Relaxed structures from a DFT study of CHCHCHCHC adsorbed on Si-terminated TiSi(210) (axes b < c < a)

They can include metastable forms and reference structures, such as a clean host or a free molecule. Learned potentials proposed many of the starting structures, and made any amorphous part.

A slab (C5H4Si32Ti32), relaxed in rev-vdW-DF2 with the first 36 atoms held:
73
Lattice="10.9641 0 0 -4.5495 8.8918 0 0 0 25" pbc="T T F"
Si -0.157 1.901 6
Si 4.657 3.206 6
Si -2.432 6.347 6
Si 2.382 7.652 6
Ti 2.087 3.151 6.142
Ti 6.984 4.295 6.142
Ti -0.188 7.597 6.142
Ti 4.709 8.741 6.142
Ti 1.447 0.019 6.636
Ti 6.344 1.162 6.636
Ti -0.828 4.465 6.636
Ti 4.069 5.608 6.636
Si 3.774 1.107 6.778
Si 8.588 2.413 6.778
Si 1.499 5.553 6.778
Si 6.313 6.859 6.778
Si 8.401 0.67 8.426
Si 2.251 1.975 8.426
Si 6.126 5.116 8.426
Si -0.024 6.421 8.426
Ti -0.319 1.92 8.568
Ti 4.578 3.064 8.568
Ti -2.594 6.366 8.568
Ti 2.303 7.51 8.568
Ti 7.73 3.234 9.062
Ti 1.663 4.377 9.062
Ti 5.455 7.68 9.062
Ti -0.612 8.823 9.062
Si 6.182 1.181 9.204
Si -0.907 4.322 9.204
Si 3.907 5.627 9.204
Si -3.182 8.768 9.204
Si -0.155 0.744 10.852
Si 3.72 3.885 10.852
Si -2.43 5.19 10.852
Si 1.445 8.331 10.852
Ti 8.231 0.694 11.024
Ti 2.183 1.82 11.026
Ti 5.951 5.126 11.03
Ti -0.093 6.262 11.029
Ti 5.313 2 11.497
Ti -0.754 3.142 11.506
Ti 3.035 6.453 11.487
Ti -3.015 7.594 11.499
Si 7.617 3.123 11.609
Si 1.509 4.344 11.632
Si 5.365 7.563 11.636
Si -0.751 8.787 11.607
Ti -0.177 0.641 13.347
Ti 3.538 3.945 13.449
Ti -2.482 5.039 13.351
Si -1.009 7.151 13.424
Ti 1.287 8.333 13.408
Si 3.962 8.467 13.431
Si 1.289 2.69 13.472
Si 6.189 3.88 13.458
Ti 2.931 0.803 13.744
Ti 7.854 1.928 13.776
Ti 0.681 5.26 13.848
Ti 5.605 6.317 13.864
Si 3.038 6.428 14.058
Si 5.231 1.815 14.17
Si -0.927 3.155 14.202
Si -3.187 7.633 14.206
C 4.309 5.361 15.064
C 1.604 6.83 15.191
H 1.274 7.829 15.563
C 3.538 4.459 15.825
C 1.282 5.683 15.994
C 2.126 4.548 16.098
H 4.063 3.683 16.396
H 1.704 3.7 16.648
H 0.375 5.687 16.611

A slab (C5H4Si32Ti32), relaxed in rev-vdW-DF2 with the first 36 atoms held:
73
Lattice="10.9641 0 0 -4.5495 8.8918 0 0 0 25" pbc="T T F"
Si -0.157 1.901 6
Si 4.657 3.206 6
Si -2.432 6.347 6
Si 2.382 7.652 6
Ti 2.087 3.151 6.142
Ti 6.984 4.295 6.142
Ti -0.188 7.597 6.142
Ti 4.709 8.741 6.142
Ti 1.447 0.019 6.636
Ti 6.344 1.162 6.636
Ti -0.828 4.465 6.636
Ti 4.069 5.608 6.636
Si 3.774 1.107 6.778
Si 8.588 2.413 6.778
Si 1.499 5.553 6.778
Si 6.313 6.859 6.778
Si 8.401 0.67 8.426
Si 2.251 1.975 8.426
Si 6.126 5.116 8.426
Si -0.024 6.421 8.426
Ti -0.319 1.92 8.568
Ti 4.578 3.064 8.568
Ti -2.594 6.366 8.568
Ti 2.303 7.51 8.568
Ti 7.73 3.234 9.062
Ti 1.663 4.377 9.062
Ti 5.455 7.68 9.062
Ti -0.612 8.823 9.062
Si 6.182 1.181 9.204
Si -0.907 4.322 9.204
Si 3.907 5.627 9.204
Si -3.182 8.768 9.204
Si -0.155 0.744 10.852
Si 3.72 3.885 10.852
Si -2.43 5.19 10.852
Si 1.445 8.331 10.852
Ti 8.232 0.687 11.043
Ti 2.169 1.834 11.016
Ti 5.959 5.148 11.027
Ti -0.113 6.276 11.009
Ti 5.325 1.998 11.511
Ti -0.739 3.149 11.545
Ti 3.046 6.446 11.51
Ti -3.024 7.591 11.5
Si 7.633 3.134 11.616
Si 5.349 7.565 11.645
Si -0.761 8.814 11.589
Si 1.503 4.378 11.676
Ti -0.231 0.61 13.331
Ti 1.332 8.395 13.344
Si 1.315 2.684 13.413
Ti 3.585 3.902 13.359
Si 6.155 3.882 13.428
Ti -2.473 5.098 13.424
Si -0.931 7.235 13.387
Si 3.903 8.339 13.531
Ti 2.968 0.851 13.744
Ti 7.804 1.859 13.741
Ti 0.582 5.221 13.938
Ti 5.65 6.343 13.89
Si 5.232 1.841 14.209
Si 2.922 6.267 14.198
Si -3.162 7.759 14.208
Si -0.983 3.042 14.289
C 7.333 6.084 15.033
C 0.074 3.723 15.7
C -2.629 5.342 15.699
C -1.253 5.81 15.777
H -1.152 6.891 15.932
H 0.858 3.107 16.149
H 8.077 4.428 16.249
C -0.127 5.019 16.181
H 0.598 5.472 16.867

A slab (C5H4Si32Ti32), relaxed in rev-vdW-DF2 with the first 36 atoms held:
73
Lattice="10.9641 0 0 -4.5495 8.8918 0 0 0 25" pbc="T T F"
Si -0.157 1.901 6
Si 4.657 3.206 6
Si -2.432 6.347 6
Si 2.382 7.652 6
Ti 2.087 3.151 6.142
Ti 6.984 4.295 6.142
Ti -0.188 7.597 6.142
Ti 4.709 8.741 6.142
Ti 1.447 0.019 6.636
Ti 6.344 1.162 6.636
Ti -0.828 4.465 6.636
Ti 4.069 5.608 6.636
Si 3.774 1.107 6.778
Si 8.588 2.413 6.778
Si 1.499 5.553 6.778
Si 6.313 6.859 6.778
Si 8.401 0.67 8.426
Si 2.251 1.975 8.426
Si 6.126 5.116 8.426
Si -0.024 6.421 8.426
Ti -0.319 1.92 8.568
Ti 4.578 3.064 8.568
Ti -2.594 6.366 8.568
Ti 2.303 7.51 8.568
Ti 7.73 3.234 9.062
Ti 1.663 4.377 9.062
Ti 5.455 7.68 9.062
Ti -0.612 8.823 9.062
Si 6.182 1.181 9.204
Si -0.907 4.322 9.204
Si 3.907 5.627 9.204
Si -3.182 8.768 9.204
Si -0.155 0.744 10.852
Si 3.72 3.885 10.852
Si -2.43 5.19 10.852
Si 1.445 8.331 10.852
Ti 8.233 0.716 11.008
Ti 2.181 1.822 11.03
Ti 5.96 5.146 11.032
Ti -0.101 6.266 11.033
Ti 5.322 2.005 11.512
Ti -0.757 3.138 11.543
Ti 3.043 6.439 11.495
Ti -3.031 7.567 11.521
Si 1.509 4.347 11.629
Si 5.347 7.572 11.624
Si -0.763 8.788 11.613
Si 7.623 3.146 11.654
Ti 1.303 8.395 13.349
Ti -0.268 0.667 13.351
Ti 3.596 3.949 13.353
Ti -2.514 5.103 13.379
Si 3.823 8.353 13.362
Si 1.33 2.746 13.482
Si 6.161 3.97 13.502
Si -0.926 7.174 13.487
Ti 3.031 0.921 13.733
Ti 0.68 5.282 13.787
Ti 7.932 1.919 13.868
Ti 5.602 6.471 13.899
Si 5.286 1.888 14.211
Si 2.937 6.303 14.169
Si -3.094 7.858 14.192
Si -0.892 3.265 14.344
C 9.581 1.524 15.03
C 7.319 6.621 15.451
C 10.385 0.533 15.652
H 7.955 5.813 15.848
C 5.32 8.071 15.935
C 6.067 6.883 16.101
H 0.348 0.804 16.172
H 4.28 8.031 16.279
H 5.599 6.082 16.687

A slab (C5H4Si32Ti32), relaxed in rev-vdW-DF2 with the first 36 atoms held:
73
Lattice="10.9641 0 0 -4.5495 8.8918 0 0 0 25" pbc="T T F"
Si -0.157 1.901 6
Si 4.657 3.206 6
Si -2.432 6.347 6
Si 2.382 7.652 6
Ti 2.087 3.151 6.142
Ti 6.984 4.295 6.142
Ti -0.188 7.597 6.142
Ti 4.709 8.741 6.142
Ti 1.447 0.019 6.636
Ti 6.344 1.162 6.636
Ti -0.828 4.465 6.636
Ti 4.069 5.608 6.636
Si 3.774 1.107 6.778
Si 8.588 2.413 6.778
Si 1.499 5.553 6.778
Si 6.313 6.859 6.778
Si 8.401 0.67 8.426
Si 2.251 1.975 8.426
Si 6.126 5.116 8.426
Si -0.024 6.421 8.426
Ti -0.319 1.92 8.568
Ti 4.578 3.064 8.568
Ti -2.594 6.366 8.568
Ti 2.303 7.51 8.568
Ti 7.73 3.234 9.062
Ti 1.663 4.377 9.062
Ti 5.455 7.68 9.062
Ti -0.612 8.823 9.062
Si 6.182 1.181 9.204
Si -0.907 4.322 9.204
Si 3.907 5.627 9.204
Si -3.182 8.768 9.204
Si -0.155 0.744 10.852
Si 3.72 3.885 10.852
Si -2.43 5.19 10.852
Si 1.445 8.331 10.852
Ti 8.227 0.701 11.023
Ti 2.185 1.815 11.024
Ti 5.948 5.135 11.037
Ti -0.094 6.263 11.032
Ti 5.308 2.005 11.491
Ti -0.75 3.142 11.508
Ti 3.045 6.445 11.485
Ti -3.026 7.591 11.495
Si 7.619 3.124 11.605
Si 1.513 4.345 11.632
Si 5.354 7.574 11.617
Si -0.754 8.783 11.613
Ti -0.171 0.628 13.348
Si 6.19 3.884 13.434
Ti 3.567 3.969 13.44
Ti -2.473 5.037 13.356
Si -1.01 7.147 13.434
Si 3.96 8.477 13.425
Si 1.309 2.68 13.464
Ti 1.279 8.367 13.471
Ti 2.937 0.796 13.761
Ti 7.857 1.943 13.784
Ti 0.682 5.225 13.848
Ti 5.556 6.308 13.787
Si 2.961 6.469 14.032
Si 5.221 1.859 14.196
Si -0.914 3.136 14.205
Si -3.219 7.597 14.188
C 1.375 6.985 14.98
C 4.026 5.426 15.195
H 5.01 5.613 15.707
C 3.136 4.559 15.903
C 1.028 6.013 15.953
C 1.747 4.815 16.186
H 3.583 3.759 16.506
H 0.087 6.13 16.508
H 1.26 4.072 16.824

A slab (C5H4Si32Ti32), relaxed in rev-vdW-DF2 with the first 36 atoms held:
73
Lattice="10.9641 0 0 -4.5495 8.8918 0 0 0 25" pbc="T T F"
Si -0.157 1.901 6
Si 4.657 3.206 6
Si -2.432 6.347 6
Si 2.382 7.652 6
Ti 2.087 3.151 6.142
Ti 6.984 4.295 6.142
Ti -0.188 7.597 6.142
Ti 4.709 8.741 6.142
Ti 1.447 0.019 6.636
Ti 6.344 1.162 6.636
Ti -0.828 4.465 6.636
Ti 4.069 5.608 6.636
Si 3.774 1.107 6.778
Si 8.588 2.413 6.778
Si 1.499 5.553 6.778
Si 6.313 6.859 6.778
Si 8.401 0.67 8.426
Si 2.251 1.975 8.426
Si 6.126 5.116 8.426
Si -0.024 6.421 8.426
Ti -0.319 1.92 8.568
Ti 4.578 3.064 8.568
Ti -2.594 6.366 8.568
Ti 2.303 7.51 8.568
Ti 7.73 3.234 9.062
Ti 1.663 4.377 9.062
Ti 5.455 7.68 9.062
Ti -0.612 8.823 9.062
Si 6.182 1.181 9.204
Si -0.907 4.322 9.204
Si 3.907 5.627 9.204
Si -3.182 8.768 9.204
Si -0.155 0.744 10.852
Si 3.72 3.885 10.852
Si -2.43 5.19 10.852
Si 1.445 8.331 10.852
Ti 8.243 0.689 11.031
Ti 2.171 1.826 11.041
Ti 5.95 5.134 11.027
Ti -0.096 6.261 11.017
Ti 5.315 1.997 11.508
Ti -0.756 3.16 11.493
Ti 3.054 6.438 11.497
Si 7.615 3.133 11.604
Si 1.517 4.344 11.619
Ti -3.017 7.588 11.556
Si -0.764 8.799 11.612
Si 5.377 7.548 11.678
Ti -2.512 5.102 13.346
Ti -0.271 0.641 13.428
Ti 3.571 3.92 13.36
Si 6.151 3.88 13.436
Si -0.939 7.196 13.426
Ti 1.318 8.37 13.352
Si 3.838 8.37 13.39
Si 1.291 2.746 13.52
Ti 7.862 1.913 13.74
Ti 0.651 5.287 13.746
Ti 2.968 0.859 13.757
Ti 5.578 6.342 14.027
Si 5.253 1.841 14.207
Si -0.961 3.222 14.162
Si 2.915 6.291 14.165
Si -3.176 7.849 14.443
C 5.835 8.337 14.978
C 7.633 6.166 15.234
H -2.371 5.578 15.325
C 5.145 7.622 15.966
C 6.615 5.639 16.077
H 4.193 8.048 16.315
H 6.744 4.616 16.442
C 5.452 6.321 16.437
H 4.724 5.82 17.076
